Relaxed structures: Cu3Sn with Au on 6 of 30 Cu sites and Al on 2 of 10 Sn sites

The cell and atoms relaxed within their starting symmetry. The learned potential PET-MAD chose the sites of any additives.

The crystal (Al2Au6Cu24Sn8), relaxed in r2SCAN:
{"group": "Pm", "cell": {"a": 5.506, "b": 4.334, "c": 24.701, "beta": 95.63}, "sites": [["Al", "1a", 0.8278, 0, 0.6647], ["Al", "1b", 0.3501, 0.5, 0.7268], ["Au", "1a", 0.022, 0, 0.5712], ["Au", "1a", 0.247, 0, 0.9713], ["Au", "1a", 0.6149, 0, 0.7563], ["Au", "1b", 0.1522, 0.5, 0.8221], ["Au", "1b", 0.5657, 0.5, 0.6339], ["Au", "1b", 0.7808, 0.5, 0.0359], ["Cu", "1a", 0.0503, 0, 0.0702], ["Cu", "1a", 0.1157, 0, 0.7551], ["Cu", "1a", 0.1382, 0, 0.2639], ["Cu", "1a", 0.2218, 0, 0.4544], ["Cu", "1a", 0.3089, 0, 0.6644], ["Cu", "1a", 0.3508, 0, 0.1758], ["Cu", "1a", 0.4208, 0, 0.8525], ["Cu", "1a", 0.4364, 0, 0.3674], ["Cu", "1a", 0.5279, 0, 0.5682], ["Cu", "1a", 0.7592, 0, 0.9708], ["Cu", "1a", 0.8459, 0, 0.1748], ["Cu", "1a", 0.9274, 0, 0.3685], ["Cu", "1b", 0.0635, 0.5, 0.6372], ["Cu", "1b", 0.2687, 0.5, 0.0377], ["Cu", "1b", 0.3735, 0.5, 0.2376], ["Cu", "1b", 0.4593, 0.5, 0.4291], ["Cu", "1b", 0.5872, 0.5, 0.1505], ["Cu", "1b", 0.6473, 0.5, 0.8221], ["Cu", "1b", 0.67, 0.5, 0.3404], ["Cu", "1b", 0.7552, 0.5, 0.5342], ["Cu", "1b", 0.8702, 0.5, 0.7276], ["Cu", "1b", 0.8804, 0.5, 0.2365], ["Cu", "1b", 0.9608, 0.5, 0.4298], ["Cu", "1b", 0.9789, 0.5, 0.9407], ["Sn", "1a", 0.5422, 0, 0.0786], ["Sn", "1a", 0.6425, 0, 0.2712], ["Sn", "1a", 0.7237, 0, 0.4649], ["Sn", "1a", 0.9144, 0, 0.8669], ["Sn", "1b", 0.0855, 0.5, 0.1408], ["Sn", "1b", 0.1663, 0.5, 0.3338], ["Sn", "1b", 0.2621, 0.5, 0.5262], ["Sn", "1b", 0.4843, 0.5, 0.9261]]}
